Relaxed structures from a DFT study of these cases:
- the reaction O-H* + MoCl5 → O-MoCl4* + HCl on methylated amorphous SiO2 (a model of SiOCH), with 2.8 Si-CH3 and 1.4 OH per nm²
- MoCl5 adsorbed on methylated amorphous SiO2 (a model of SiOCH), with 2.8 Si-CH3 and 1.4 OH per nm²

They can include metastable forms and reference structures, such as a clean host or a free molecule. Learned potentials proposed many of the starting structures, and made any amorphous part.

A slab (C4Cl5H20MoO56Si29, net moment 1 μB), relaxed in r2SCAN+rVV10 with the first 34 atoms held:
115
Lattice="12.0481 0 0 -0.1842 12.0409 0 0 0 30" pbc="T T F"
H 6.495 8.504 6
H 1.397 2.37 6.221
H 5.891 4.253 6.189
H 11.44 11.547 6.236
O 0.269 11.59 6.618
O 0.771 2.226 6.933
O 8.161 3.645 7.092
H 10.634 4.226 7.212
Si 6.606 3.958 7.436
Si 6.571 8.685 7.449
Si 0.771 0.764 7.654
O 7.192 10.182 7.744
H 2.94 4.14 7.884
Si 9.444 3.98 8.027
O 5.941 2.668 8.148
O 7.549 7.546 8.092
O 5.076 8.57 8.086
O 2.237 0.405 8.21
O 6.488 5.182 8.481
O 9.145 0.083 8.704
O 11.695 0.874 8.784
O 9.067 5.368 8.81
O 3.884 10.753 8.875
O 9.703 2.679 8.951
Si 7.654 6.183 8.968
Si 7.948 10.878 9
Si 3.326 0.06 9.346
Si 10.2 1.178 9.301
Si 4.285 9.267 9.312
O 8.806 9.659 9.647
O 2.968 8.441 9.835
O 6.863 11.426 10.101
O 5.329 9.28 10.562
O 2.308 11.819 10.685
Si 3.022 4.299 9.329
O 3.014 5.893 9.466
O 4.47 1.165 9.661
Si 5.367 2.513 9.669
O 4.39 3.748 9.99
O 1.811 3.589 10.144
O 7.31 6.457 10.518
Si 2.847 7.023 10.579
O 6.536 2.613 10.809
O 10.329 1.095 10.903
Si 9.195 9.481 11.217
O 1.402 6.785 11.28
O 11.726 3.281 11.521
O 10.665 10.042 11.506
O 4.133 7.031 11.582
Si 1.301 3.318 11.658
O 9.019 7.966 11.717
Si 7.088 11.468 11.716
Si 10.465 2.36 11.902
O 9.031 3.162 11.863
Si 4.968 8.399 11.917
Si 7.574 2.406 12.038
Si 7.677 7.086 11.955
Si 2.003 0.288 12.134
O 7.947 0.843 12.067
O 8.165 10.347 12.099
O 1.947 1.924 12.216
O 0.312 11.827 12.352
O 6.408 7.958 12.512
O 1.689 4.572 12.637
Si 1.154 6.12 12.748
O 5.856 11.28 12.739
Si 11.427 10.606 12.812
O 3.981 9.253 12.862
O 8.008 5.964 13.041
O 0.245 9.353 13.329
O 2.732 11.613 13.261
O 10.774 1.842 13.395
O 11.698 6.113 13.356
O 7.064 2.755 13.535
H 9.183 3.896 13.733
O 1.929 7.173 13.725
O 10.4 11.269 13.915
Si 3.356 10.276 13.959
Si 1.134 8.466 14.363
Si 5.965 11.239 14.408
Si 10.29 0.734 14.457
O 9.148 4.265 14.625
Si 8.5 5.771 14.588
H 7.084 9.111 14.597
H 8.278 10.388 14.79
O 6.242 0.716 14.931
O 8.785 1.062 14.863
Si 7.355 1.886 14.926
Si 11.311 6.454 14.945
O 2.274 9.482 14.873
O 4.529 10.716 14.947
O 9.722 6.789 14.965
C 7.258 10.097 15.028
O 0.079 7.816 15.398
H 6.231 5.473 15.459
H 0.001 1.587 15.578
C 7.101 6.07 15.735
H 6.816 7.123 15.682
O 11.285 1.023 15.765
H 11.358 4.147 15.781
H 0.882 4.955 15.981
C 11.846 5.084 16.046
H 7.163 10.021 16.113
C 7.153 2.796 16.497
H 6.184 3.296 16.53
H 7.941 3.514 16.693
H 7.36 5.853 16.772
H 11.61 5.303 17.089
Cl 0.393 10.776 17.134
H 7.166 2.047 17.292
Cl 1.298 1.913 17.66
Cl 9.285 11.492 17.661
Mo 11.49 0.528 17.966
Cl 10.272 2.467 18.235
Cl 11.833 0.019 20.101

A slab (C4Cl5H20MoO56Si29, net moment 1 μB), relaxed in r2SCAN+rVV10 with the first 34 atoms held:
115
Lattice="12.0481 0 0 -0.1842 12.0409 0 0 0 30" pbc="T T F"
H 6.495 8.504 6
H 1.397 2.37 6.221
H 5.891 4.253 6.189
H 11.44 11.547 6.236
O 0.269 11.59 6.618
O 0.771 2.226 6.933
O 8.161 3.645 7.092
H 10.634 4.226 7.212
Si 6.606 3.958 7.436
Si 6.571 8.685 7.449
Si 0.771 0.764 7.654
O 7.192 10.182 7.744
H 2.94 4.14 7.884
Si 9.444 3.98 8.027
O 5.941 2.668 8.148
O 7.549 7.546 8.092
O 5.076 8.57 8.086
O 2.237 0.405 8.21
O 6.488 5.182 8.481
O 9.145 0.083 8.704
O 11.695 0.874 8.784
O 9.067 5.368 8.81
O 3.884 10.753 8.875
O 9.703 2.679 8.951
Si 7.654 6.183 8.968
Si 7.948 10.878 9
Si 3.326 0.06 9.346
Si 10.2 1.178 9.301
Si 4.285 9.267 9.312
O 8.806 9.659 9.647
O 2.968 8.441 9.835
O 6.863 11.426 10.101
O 5.329 9.28 10.562
O 2.308 11.819 10.685
Si 3.021 4.299 9.329
O 3.013 5.893 9.467
O 4.47 1.165 9.661
Si 5.367 2.513 9.669
O 4.39 3.748 9.99
O 1.811 3.588 10.144
O 7.309 6.458 10.517
Si 2.847 7.023 10.58
O 6.536 2.614 10.809
O 10.33 1.095 10.903
Si 9.195 9.48 11.217
O 1.402 6.786 11.282
O 11.727 3.281 11.521
O 10.667 10.039 11.505
O 4.132 7.031 11.582
Si 1.301 3.318 11.658
O 9.018 7.966 11.717
Si 7.089 11.469 11.715
Si 10.466 2.358 11.902
O 9.033 3.161 11.865
Si 4.968 8.399 11.918
Si 7.575 2.406 12.038
Si 7.675 7.086 11.954
Si 2.002 0.287 12.134
O 7.949 0.843 12.065
O 8.165 10.347 12.099
O 1.946 1.924 12.217
O 0.311 11.825 12.351
O 6.408 7.96 12.512
O 1.69 4.572 12.637
Si 1.154 6.119 12.75
O 5.857 11.283 12.74
Si 11.429 10.603 12.811
O 3.982 9.254 12.863
O 8.005 5.963 13.04
O 0.248 9.351 13.327
O 2.732 11.613 13.261
O 10.777 1.839 13.395
O 11.698 6.111 13.357
O 7.065 2.753 13.536
H 9.185 3.899 13.725
O 1.929 7.171 13.728
O 10.4 11.264 13.913
Si 3.355 10.276 13.96
Si 1.134 8.466 14.365
Si 5.964 11.241 14.409
Si 10.294 0.729 14.457
O 9.151 4.265 14.618
Si 8.5 5.769 14.586
H 7.076 9.109 14.598
H 8.276 10.381 14.786
O 6.244 0.716 14.935
O 8.787 1.056 14.857
Si 7.36 1.884 14.925
Si 11.308 6.455 14.946
O 2.276 9.481 14.874
O 4.529 10.719 14.947
O 9.72 6.791 14.962
C 7.256 10.096 15.027
O 0.077 7.816 15.398
H 6.232 5.468 15.458
H -0.016 1.611 15.571
C 7.102 6.063 15.736
H 6.818 7.117 15.689
O 11.294 1.015 15.761
H 11.347 4.15 15.79
H 0.873 4.955 15.99
C 11.837 5.087 16.052
H 7.161 10.021 16.113
C 7.174 2.792 16.499
H 6.212 3.305 16.54
H 7.974 3.498 16.694
H 7.363 5.84 16.771
H 11.598 5.31 17.094
Cl 0.417 10.712 17.209
H 7.182 2.04 17.292
Cl 1.308 1.894 17.562
Cl 9.375 11.468 17.561
Mo 11.532 0.523 17.979
Cl 10.261 2.433 18.318
Cl 11.929 0.112 20.118

A slab (C4Cl5H20MoO56Si29, net moment 1 μB), relaxed in r2SCAN+rVV10 with the first 34 atoms held:
115
Lattice="12.0481 0 0 -0.1842 12.0409 0 0 0 30" pbc="T T F"
H 6.495 8.504 6
H 1.397 2.37 6.221
H 5.891 4.253 6.189
H 11.44 11.547 6.236
O 0.269 11.59 6.618
O 0.771 2.226 6.933
O 8.161 3.645 7.092
H 10.634 4.226 7.212
Si 6.606 3.958 7.436
Si 6.571 8.685 7.449
Si 0.771 0.764 7.654
O 7.192 10.182 7.744
H 2.94 4.14 7.884
Si 9.444 3.98 8.027
O 5.941 2.668 8.148
O 7.549 7.546 8.092
O 5.076 8.57 8.086
O 2.237 0.405 8.21
O 6.488 5.182 8.481
O 9.145 0.083 8.704
O 11.695 0.874 8.784
O 9.067 5.368 8.81
O 3.884 10.753 8.875
O 9.703 2.679 8.951
Si 7.654 6.183 8.968
Si 7.948 10.878 9
Si 3.326 0.06 9.346
Si 10.2 1.178 9.301
Si 4.285 9.267 9.312
O 8.806 9.659 9.647
O 2.968 8.441 9.835
O 6.863 11.426 10.101
O 5.329 9.28 10.562
O 2.308 11.819 10.685
Si 3.014 4.3 9.33
O 3.018 5.894 9.468
O 4.474 1.163 9.664
Si 5.366 2.515 9.67
O 4.378 3.742 9.992
O 1.795 3.603 10.145
O 7.305 6.466 10.515
Si 2.851 7.024 10.581
O 6.536 2.637 10.807
O 10.324 1.084 10.903
Si 9.198 9.484 11.215
O 1.408 6.785 11.285
O 11.723 3.254 11.543
O 10.675 10.033 11.487
O 4.133 7.036 11.587
Si 1.293 3.314 11.659
O 9.017 7.971 11.721
Si 7.091 11.473 11.716
Si 10.467 2.322 11.936
O 9.044 3.152 11.883
Si 4.969 8.404 11.92
O 7.934 0.854 12.047
Si 7.576 2.417 12.037
Si 7.673 7.093 11.952
Si 2.005 0.292 12.13
O 8.173 10.355 12.099
O 1.968 1.929 12.205
O 0.315 11.833 12.329
O 6.409 7.968 12.518
O 1.684 4.567 12.643
Si 1.154 6.116 12.748
Si 11.442 10.602 12.788
O 5.865 11.288 12.753
O 3.983 9.259 12.868
O 7.996 5.96 13.03
O 11.692 6.125 13.344
O 0.293 9.352 13.271
O 2.735 11.621 13.264
O 10.774 1.798 13.419
O 7.054 2.759 13.534
H 9.225 3.897 13.708
O 1.931 7.157 13.74
O 10.436 11.233 13.911
Si 3.354 10.282 13.961
Si 1.138 8.469 14.34
Si 5.96 11.265 14.421
Si 10.309 0.692 14.512
O 9.183 4.273 14.598
Si 8.499 5.759 14.569
H 7.037 9.129 14.734
H 8.269 10.384 14.726
O 8.75 0.989 14.78
Si 7.378 1.869 14.905
Si 11.295 6.479 14.925
O 2.272 9.483 14.875
O 6.204 0.749 14.95
Cl 3.275 2.619 15.021
O 9.704 6.801 14.952
O 4.526 10.727 14.953
C 7.264 10.145 15.062
H 6.236 5.41 15.437
O 0.052 7.854 15.368
H 11.474 4.156 15.733
C 7.095 6.018 15.724
H 6.79 7.066 15.685
O 11.066 0.914 15.915
C 11.851 5.13 16.044
H 11.948 0.553 16.066
H 0.897 5.104 16.058
H 7.242 10.164 16.155
C 7.316 2.768 16.499
Cl 2.041 0.064 16.636
H 6.411 3.364 16.612
H 8.185 3.401 16.654
H 7.356 5.788 16.757
H 11.522 5.317 17.069
Mo 2.972 2.138 17.152
H 7.302 2.004 17.281
Cl 3.878 4.151 17.825
Cl 4.57 1.05 18.271
Cl 1.1 2.633 18.262

A slab (C4Cl5H20MoO56Si29, net moment 1 μB), relaxed in r2SCAN+rVV10 with the first 34 atoms held:
115
Lattice="12.0481 0 0 -0.1842 12.0409 0 0 0 30" pbc="T T F"
H 6.495 8.504 6
H 1.397 2.37 6.221
H 5.891 4.253 6.189
H 11.44 11.547 6.236
O 0.269 11.59 6.618
O 0.771 2.226 6.933
O 8.161 3.645 7.092
H 10.634 4.226 7.212
Si 6.606 3.958 7.436
Si 6.571 8.685 7.449
Si 0.771 0.764 7.654
O 7.192 10.182 7.744
H 2.94 4.14 7.884
Si 9.444 3.98 8.027
O 5.941 2.668 8.148
O 7.549 7.546 8.092
O 5.076 8.57 8.086
O 2.237 0.405 8.21
O 6.488 5.182 8.481
O 9.145 0.083 8.704
O 11.695 0.874 8.784
O 9.067 5.368 8.81
O 3.884 10.753 8.875
O 9.703 2.679 8.951
Si 7.654 6.183 8.968
Si 7.948 10.878 9
Si 3.326 0.06 9.346
Si 10.2 1.178 9.301
Si 4.285 9.267 9.312
O 8.806 9.659 9.647
O 2.968 8.441 9.835
O 6.863 11.426 10.101
O 5.329 9.28 10.562
O 2.308 11.819 10.685
Si 3.022 4.3 9.329
O 3.012 5.893 9.468
O 4.47 1.165 9.661
Si 5.367 2.513 9.669
O 4.39 3.749 9.99
O 1.812 3.589 10.144
O 7.309 6.458 10.517
Si 2.846 7.024 10.581
O 6.535 2.613 10.81
O 10.329 1.095 10.903
Si 9.195 9.481 11.217
O 1.401 6.786 11.284
O 11.726 3.282 11.52
O 10.666 10.039 11.507
O 4.132 7.032 11.583
Si 1.301 3.318 11.658
O 9.018 7.965 11.716
Si 7.089 11.469 11.715
Si 10.465 2.36 11.901
O 9.032 3.163 11.861
Si 4.968 8.4 11.918
Si 7.575 2.406 12.038
Si 7.675 7.086 11.954
Si 2.002 0.288 12.134
O 7.95 0.843 12.067
O 8.164 10.346 12.099
O 1.946 1.924 12.216
O 0.31 11.827 12.349
O 6.408 7.959 12.512
O 1.689 4.571 12.638
O 5.856 11.284 12.739
Si 1.153 6.119 12.751
Si 11.429 10.604 12.811
O 3.984 9.256 12.863
O 8.005 5.962 13.039
O 0.25 9.353 13.327
O 2.73 11.613 13.262
O 10.773 1.843 13.394
O 11.697 6.11 13.36
O 7.069 2.753 13.537
H 9.184 3.9 13.73
O 1.928 7.171 13.73
O 10.401 11.265 13.915
Si 3.355 10.277 13.96
Si 1.134 8.467 14.366
Si 5.965 11.241 14.407
Si 10.298 0.731 14.458
O 9.149 4.268 14.622
Si 8.497 5.772 14.585
H 7.075 9.108 14.598
H 8.275 10.381 14.78
O 6.249 0.716 14.934
O 8.793 1.06 14.867
Si 7.364 1.885 14.927
Si 11.306 6.458 14.947
O 2.278 9.479 14.873
O 4.529 10.723 14.947
O 9.717 6.794 14.961
C 7.256 10.096 15.025
O 0.075 7.82 15.398
H 6.228 5.474 15.454
H 12.006 1.671 15.568
O 11.316 1.018 15.75
C 7.098 6.069 15.733
H 6.815 7.123 15.683
H 11.327 4.161 15.811
H 0.863 4.95 15.99
C 11.83 5.094 16.06
H 7.163 10.023 16.111
C 7.163 2.798 16.497
H 6.202 3.312 16.523
H 7.961 3.504 16.699
H 7.356 5.847 16.769
H 11.602 5.329 17.102
Cl 0.566 10.767 17.241
H 7.159 2.05 17.293
Cl 1.289 1.959 17.55
Cl 9.491 11.367 17.5
Mo 11.567 0.528 17.97
Cl 10.2 2.369 18.332
Cl 11.956 0.154 20.118

A slab (C4Cl5H20MoO56Si29, net moment 1 μB), relaxed in r2SCAN+rVV10 with the first 34 atoms held:
115
Lattice="12.0481 0 0 -0.1842 12.0409 0 0 0 30" pbc="T T F"
H 6.495 8.504 6
H 1.397 2.37 6.221
H 5.891 4.253 6.189
H 11.44 11.547 6.236
O 0.269 11.59 6.618
O 0.771 2.226 6.933
O 8.161 3.645 7.092
H 10.634 4.226 7.212
Si 6.606 3.958 7.436
Si 6.571 8.685 7.449
Si 0.771 0.764 7.654
O 7.192 10.182 7.744
H 2.94 4.14 7.884
Si 9.444 3.98 8.027
O 5.941 2.668 8.148
O 7.549 7.546 8.092
O 5.076 8.57 8.086
O 2.237 0.405 8.21
O 6.488 5.182 8.481
O 9.145 0.083 8.704
O 11.695 0.874 8.784
O 9.067 5.368 8.81
O 3.884 10.753 8.875
O 9.703 2.679 8.951
Si 7.654 6.183 8.968
Si 7.948 10.878 9
Si 3.326 0.06 9.346
Si 10.2 1.178 9.301
Si 4.285 9.267 9.312
O 8.806 9.659 9.647
O 2.968 8.441 9.835
O 6.863 11.426 10.101
O 5.329 9.28 10.562
O 2.308 11.819 10.685
Si 3.017 4.296 9.331
O 3.013 5.891 9.467
O 4.474 1.163 9.661
Si 5.368 2.513 9.671
O 4.386 3.745 9.991
O 1.803 3.594 10.148
O 7.31 6.458 10.519
Si 2.847 7.022 10.578
O 6.537 2.62 10.813
O 10.326 1.088 10.903
Si 9.197 9.481 11.214
O 1.402 6.79 11.282
O 11.728 3.261 11.542
O 10.674 10.029 11.483
O 4.131 7.031 11.582
Si 1.301 3.313 11.664
O 9.017 7.967 11.721
Si 7.089 11.47 11.713
Si 10.468 2.333 11.928
O 9.041 3.155 11.872
Si 4.966 8.4 11.917
Si 7.581 2.409 12.041
Si 7.674 7.089 11.954
Si 2.005 0.292 12.133
O 7.94 0.844 12.069
O 8.166 10.347 12.097
O 1.966 1.926 12.212
O 0.315 11.827 12.332
O 6.405 7.961 12.515
O 1.693 4.574 12.637
Si 1.159 6.118 12.746
O 5.849 11.283 12.732
Si 11.427 10.609 12.787
O 3.977 9.248 12.868
O 8.003 5.971 13.048
O 0.251 9.353 13.309
O 2.735 11.613 13.258
O 10.762 1.817 13.417
O 11.702 6.117 13.359
O 7.077 2.756 13.544
O 1.933 7.174 13.727
H 9.206 3.898 13.761
O 10.392 11.252 13.877
Si 3.35 10.279 13.957
Si 1.136 8.473 14.345
Si 5.953 11.252 14.396
Si 10.318 0.708 14.507
O 9.161 4.289 14.643
Si 8.502 5.786 14.59
H 7.075 9.121 14.595
H 8.266 10.408 14.724
O 6.227 0.725 14.932
O 8.777 1.021 14.866
Si 7.372 1.87 14.921
Si 11.309 6.461 14.94
O 2.261 9.496 14.879
O 4.526 10.717 14.948
O 9.723 6.815 14.962
C 7.258 10.116 15.004
O 0.079 7.83 15.39
H 6.234 5.504 15.473
H 11.448 4.141 15.744
H 6.84 7.143 15.719
O 11.261 0.857 15.81
C 7.113 6.086 15.752
H 0.875 5.059 16.102
C 11.832 5.107 16.067
H 7.182 10.059 16.091
C 7.209 2.782 16.502
H 6.29 3.368 16.53
H 10.842 0.957 16.671
H 8.054 3.431 16.711
H 7.381 5.85 16.783
Cl 10.348 9.841 16.872
H 11.48 5.3 17.084
H 7.143 2.028 17.29
Cl 9.556 0.361 18.609
Mo 9.3 10.065 18.786
Cl 7.069 10.231 18.933
Cl 9.113 7.784 19.052
Cl 10.467 10.205 20.683

A slab (C4H20O56Si29), relaxed in r2SCAN+rVV10 with the first 34 atoms held:
109
Lattice="12.0481 0 0 -0.1842 12.0409 0 0 0 30" pbc="T T F"
H 6.495 8.504 6
H 1.397 2.37 6.221
H 5.891 4.253 6.189
H 11.44 11.547 6.236
O 0.269 11.59 6.618
O 0.771 2.226 6.933
O 8.161 3.645 7.092
H 10.634 4.226 7.212
Si 6.606 3.958 7.436
Si 6.571 8.685 7.449
Si 0.771 0.764 7.654
O 7.192 10.182 7.744
H 2.94 4.14 7.884
Si 9.444 3.98 8.027
O 5.941 2.668 8.148
O 7.549 7.546 8.092
O 5.076 8.57 8.086
O 2.237 0.405 8.21
O 6.488 5.182 8.481
O 9.145 0.083 8.704
O 11.695 0.874 8.784
O 9.067 5.368 8.81
O 3.884 10.753 8.875
O 9.703 2.679 8.951
Si 7.654 6.183 8.968
Si 7.948 10.878 9
Si 3.326 0.06 9.346
Si 10.2 1.178 9.301
Si 4.285 9.267 9.312
O 8.806 9.659 9.647
O 2.968 8.441 9.835
O 6.863 11.426 10.101
O 5.329 9.28 10.562
O 2.308 11.819 10.685
Si 3.014 4.297 9.332
O 3.008 5.892 9.472
O 4.473 1.164 9.663
Si 5.368 2.515 9.671
O 4.384 3.745 9.99
O 1.802 3.595 10.152
O 7.306 6.465 10.516
Si 2.849 7.024 10.583
O 6.538 2.627 10.811
O 10.325 1.085 10.903
Si 9.202 9.479 11.211
O 1.409 6.795 11.296
O 11.728 3.257 11.548
O 10.683 10.024 11.467
O 4.136 7.033 11.584
Si 1.299 3.316 11.669
O 9.018 7.968 11.72
Si 7.093 11.465 11.715
Si 10.47 2.326 11.933
O 9.044 3.15 11.876
Si 4.967 8.403 11.919
Si 7.579 2.411 12.04
Si 7.672 7.092 11.953
Si 2.007 0.297 12.131
O 7.932 0.845 12.065
O 8.182 10.354 12.096
O 1.966 1.929 12.218
O 0.318 11.831 12.33
O 6.408 7.968 12.518
O 1.689 4.576 12.644
O 5.865 11.261 12.744
Si 1.161 6.122 12.759
Si 11.441 10.596 12.77
O 3.971 9.25 12.868
O 7.997 5.963 13.035
O 0.285 9.348 13.268
O 2.735 11.624 13.265
O 10.768 1.798 13.417
O 11.702 6.128 13.363
O 7.075 2.758 13.542
H 9.216 3.894 13.738
O 1.937 7.171 13.748
O 10.418 11.223 13.881
Si 3.353 10.284 13.957
Si 1.136 8.479 14.343
Si 5.966 11.245 14.411
Si 10.32 0.68 14.5
O 9.173 4.282 14.622
Si 8.501 5.773 14.575
H 7.052 9.108 14.71
H 8.275 10.37 14.722
O 8.782 1.013 14.836
O 6.231 0.726 14.927
Si 7.383 1.864 14.912
Si 11.298 6.488 14.941
O 2.254 9.513 14.881
O 4.529 10.716 14.949
O 9.707 6.814 14.951
C 7.269 10.122 15.051
H 6.233 5.459 15.436
O 0.055 7.867 15.377
C 7.103 6.048 15.731
H 6.818 7.102 15.708
H 11.423 4.182 15.794
O 11.161 0.844 15.873
H 11.952 0.317 15.991
H 0.875 5.083 16.084
C 11.832 5.149 16.081
H 7.24 10.131 16.143
C 7.244 2.767 16.5
H 6.331 3.361 16.545
H 8.1 3.406 16.7
H 7.362 5.799 16.761
H 11.517 5.371 17.103
H 7.182 2.009 17.284

A slab (C4H20O56Si29), relaxed in r2SCAN+rVV10 with the first 34 atoms held:
109
Lattice="12.0481 0 0 -0.1842 12.0409 0 0 0 30" pbc="T T F"
H 6.495 8.504 6
H 1.397 2.37 6.221
H 5.891 4.253 6.189
H 11.44 11.547 6.236
O 0.269 11.59 6.618
O 0.771 2.226 6.933
O 8.161 3.645 7.092
H 10.634 4.226 7.212
Si 6.606 3.958 7.436
Si 6.571 8.685 7.449
Si 0.771 0.764 7.654
O 7.192 10.182 7.744
H 2.94 4.14 7.884
Si 9.444 3.98 8.027
O 5.941 2.668 8.148
O 7.549 7.546 8.092
O 5.076 8.57 8.086
O 2.237 0.405 8.21
O 6.488 5.182 8.481
O 9.145 0.083 8.704
O 11.695 0.874 8.784
O 9.067 5.368 8.81
O 3.884 10.753 8.875
O 9.703 2.679 8.951
Si 7.654 6.183 8.968
Si 7.948 10.878 9
Si 3.326 0.06 9.346
Si 10.2 1.178 9.301
Si 4.285 9.267 9.312
O 8.806 9.659 9.647
O 2.968 8.441 9.835
O 6.863 11.426 10.101
O 5.329 9.28 10.562
O 2.308 11.819 10.685
Si 3.015 4.298 9.331
O 3.012 5.893 9.468
O 4.473 1.163 9.661
Si 5.366 2.514 9.669
O 4.383 3.745 9.99
O 1.802 3.599 10.151
O 7.306 6.463 10.516
Si 2.85 7.024 10.58
O 6.536 2.624 10.808
O 10.323 1.087 10.904
Si 9.204 9.48 11.212
O 1.407 6.793 11.288
O 11.726 3.26 11.542
O 10.683 10.024 11.477
O 4.136 7.032 11.582
Si 1.298 3.315 11.667
O 9.019 7.967 11.719
Si 7.093 11.465 11.714
Si 10.465 2.333 11.926
O 9.038 3.155 11.87
Si 4.968 8.402 11.919
Si 7.577 2.411 12.036
Si 7.674 7.091 11.951
Si 2.006 0.293 12.134
O 7.932 0.845 12.07
O 8.179 10.352 12.095
O 1.965 1.928 12.213
O 0.315 11.83 12.333
O 6.409 7.964 12.517
O 1.682 4.575 12.644
O 5.862 11.261 12.74
Si 1.155 6.124 12.751
Si 11.434 10.603 12.783
O 3.975 9.247 12.869
O 8.004 5.961 13.033
O 0.27 9.353 13.292
O 2.738 11.615 13.259
O 10.756 1.818 13.417
O 11.693 6.13 13.35
O 7.07 2.763 13.537
H 9.204 3.883 13.749
O 1.927 7.17 13.743
O 10.393 11.238 13.873
Si 3.353 10.279 13.959
Si 1.133 8.479 14.352
Si 5.964 11.242 14.406
Si 10.318 0.688 14.492
O 9.163 4.275 14.632
Si 8.497 5.771 14.575
H 7.068 9.114 14.697
H 8.28 10.385 14.722
O 6.229 0.724 14.922
O 8.783 1.037 14.855
Si 7.371 1.87 14.907
Si 11.299 6.482 14.93
O 2.265 9.496 14.882
O 4.532 10.711 14.949
O 9.708 6.803 14.96
C 7.275 10.127 15.045
H 6.226 5.461 15.429
O 0.06 7.848 15.386
H 11.442 4.161 15.69
C 7.092 6.055 15.722
H 6.805 7.108 15.681
O 11.256 0.753 15.81
C 11.835 5.115 16.04
H 0.878 5.062 16.062
H 7.242 10.128 16.137
H 11.182 1.526 16.372
C 7.204 2.776 16.493
H 6.274 3.345 16.53
H 8.037 3.442 16.697
H 7.344 5.822 16.756
H 11.491 5.285 17.062
H 7.154 2.021 17.281

A slab (C4Cl4H19MoO56Si29, net moment 1 μB), relaxed in r2SCAN+rVV10 with the first 34 atoms held:
113
Lattice="12.0481 0 0 -0.1842 12.0409 0 0 0 30" pbc="T T F"
H 6.495 8.504 6
H 1.397 2.37 6.221
H 5.891 4.253 6.189
H 11.44 11.547 6.236
O 0.269 11.59 6.618
O 0.771 2.226 6.933
O 8.161 3.645 7.092
H 10.634 4.226 7.212
Si 6.606 3.958 7.436
Si 6.571 8.685 7.449
Si 0.771 0.764 7.654
O 7.192 10.182 7.744
H 2.94 4.14 7.884
Si 9.444 3.98 8.027
O 5.941 2.668 8.148
O 7.549 7.546 8.092
O 5.076 8.57 8.086
O 2.237 0.405 8.21
O 6.488 5.182 8.481
O 9.145 0.083 8.704
O 11.695 0.874 8.784
O 9.067 5.368 8.81
O 3.884 10.753 8.875
O 9.703 2.679 8.951
Si 7.654 6.183 8.968
Si 7.948 10.878 9
Si 3.326 0.06 9.346
Si 10.2 1.178 9.301
Si 4.285 9.267 9.312
O 8.806 9.659 9.647
O 2.968 8.441 9.835
O 6.863 11.426 10.101
O 5.329 9.28 10.562
O 2.308 11.819 10.685
Si 3.017 4.298 9.33
O 3.015 5.893 9.465
O 4.472 1.164 9.661
Si 5.365 2.514 9.668
O 4.385 3.746 9.99
O 1.805 3.591 10.146
O 7.309 6.462 10.517
Si 2.851 7.022 10.579
O 6.539 2.623 10.801
O 10.331 1.096 10.905
Si 9.202 9.478 11.212
O 1.408 6.788 11.282
O 11.732 3.273 11.543
O 10.683 10.025 11.479
O 4.139 7.031 11.579
Si 1.308 3.317 11.665
O 9.018 7.967 11.72
Si 7.093 11.467 11.715
Si 10.468 2.353 11.913
O 9.036 3.16 11.868
Si 4.968 8.401 11.919
Si 7.573 2.413 12.033
Si 7.674 7.089 11.956
Si 2.009 0.289 12.136
O 7.94 0.849 12.062
O 8.185 10.358 12.096
O 1.96 1.924 12.214
O 0.318 11.823 12.345
O 6.41 7.968 12.516
O 1.704 4.573 12.636
Si 1.164 6.119 12.749
O 5.868 11.266 12.745
Si 11.44 10.591 12.785
O 3.974 9.249 12.864
O 7.997 5.962 13.04
O 11.705 6.109 13.347
O 0.254 9.343 13.314
O 2.741 11.612 13.26
O 10.762 1.828 13.41
O 7.053 2.764 13.526
H 9.197 3.9 13.724
O 1.937 7.174 13.727
O 10.391 11.245 13.872
Si 3.353 10.273 13.962
Si 10.25 0.696 14.423
Si 1.135 8.464 14.363
Si 5.96 11.248 14.415
O 9.145 4.261 14.618
Si 8.499 5.767 14.584
H 7.049 9.123 14.745
H 8.278 10.376 14.728
O 8.741 1.021 14.824
O 6.198 0.736 14.917
Si 7.333 1.886 14.909
Si 11.31 6.446 14.935
O 9.722 6.787 14.948
O 2.261 9.494 14.88
O 4.532 10.704 14.949
C 7.272 10.142 15.065
O 0.077 7.808 15.388
H 6.23 5.482 15.459
H 11.422 4.125 15.741
C 7.11 6.059 15.744
H 6.839 7.117 15.721
O 11.147 0.873 15.816
H 0.884 5.009 16.042
C 11.841 5.083 16.043
H 7.253 10.17 16.158
C 7.203 2.781 16.497
H 6.282 3.363 16.549
H 8.052 3.426 16.701
H 7.373 5.811 16.773
H 11.532 5.28 17.071
Cl 11.3 10.232 17.213
H 7.155 2.021 17.28
Mo 11.103 0.44 17.564
Cl 10.661 2.576 18.347
Cl 8.929 11.875 18.463
Cl 1.01 0.524 18.682
